Relaxed structures: Pb2CSe2

In Pb2CSe2, one C atom in 5 was replaced by N, P or As. All runs used one cell of 25 atoms, in which the atoms and the lattice relaxed.

Pb2CSe2 (I-4m2), relaxed in PBE+D3(BJ) (VASP):
{"group": "I-4m2", "cell": {"a": 3.915, "c": 16.75}, "sites": [["C", "2b", 0, 0, 0.5], ["Pb", "4f", 0, 0.5, 0.0772], ["Se", "4e", 0, 0, 0.1833]]}

Pb2CSe2 (I-4m2), relaxed in r2SCAN+rVV10 (VASP):
{"group": "I-4m2", "cell": {"a": 3.919, "c": 17.108}, "sites": [["C", "2b", 0, 0, 0.5], ["Pb", "4f", 0, 0.5, 0.0756], ["Se", "4e", 0, 0, 0.1779]]}

N substituting for C in Pb2CSe2 (I-4m2), 1 in 5, relaxed in PBE+D3(BJ) (VASP):
{"group": "I-4", "cell": {"a": 8.789, "c": 16.603}, "sites": [["C", "8g", 0.1001, 0.2991, 0.9991], ["N", "2b", 0, 0, 0.5], ["Pb", "4f", 0, 0.5, 0.5776], ["Pb", "8g", 0.0991, 0.7996, 0.0782], ["Pb", "8g", 0.1018, 0.799, 0.4222], ["Se", "4e", 0, 0, 0.1853], ["Se", "8g", 0.0944, 0.2984, 0.6853], ["Se", "8g", 0.099, 0.2995, 0.3151]]}

P substituting for C in Pb2CSe2 (I-4m2), 1 in 5, relaxed in PBE+D3(BJ) (VASP):
{"group": "I-4", "cell": {"a": 8.934, "c": 16.56}, "sites": [["C", "8g", 0.0878, 0.7991, 0.252], ["P", "2d", 0, 0.5, 0.75], ["Pb", "4e", 0, 0, 0.1735], ["Pb", "8g", 0.1103, 0.3046, 0.3265], ["Pb", "8g", 0.1135, 0.2729, 0.6599], ["Se", "4f", 0, 0.5, 0.068], ["Se", "8g", 0.0794, 0.7979, 0.9383], ["Se", "8g", 0.1073, 0.8071, 0.5616]]}

As substituting for C in Pb2CSe2 (I-4m2), 1 in 5, relaxed in PBE+D3(BJ) (VASP):
{"group": "I-4", "cell": {"a": 8.973, "c": 16.507}, "sites": [["As", "2d", 0, 0.5, 0.75], ["C", "8g", 0.0844, 0.7992, 0.2528], ["Pb", "4e", 0, 0, 0.1738], ["Pb", "8g", 0.1132, 0.3058, 0.326], ["Pb", "8g", 0.1161, 0.267, 0.657], ["Se", "4f", 0, 0.5, 0.0687], ["Se", "8g", 0.0783, 0.7989, 0.9394], ["Se", "8g", 0.1091, 0.8095, 0.5605]]}

As substituting for C in Pb2CSe2 (I-4m2), 1 in 5, relaxed in r2SCAN+rVV10 (VASP):
{"group": "I-4", "cell": {"a": 8.969, "c": 16.958}, "sites": [["As", "2d", 0, 0.5, 0.75], ["C", "8g", 0.0856, 0.8002, 0.2525], ["Pb", "4e", 0, 0, 0.175], ["Pb", "8g", 0.1122, 0.3056, 0.3241], ["Pb", "8g", 0.1132, 0.2671, 0.6598], ["Se", "4f", 0, 0.5, 0.0748], ["Se", "8g", 0.0917, 0.8037, 0.9327], ["Se", "8g", 0.1108, 0.8067, 0.5663]]}
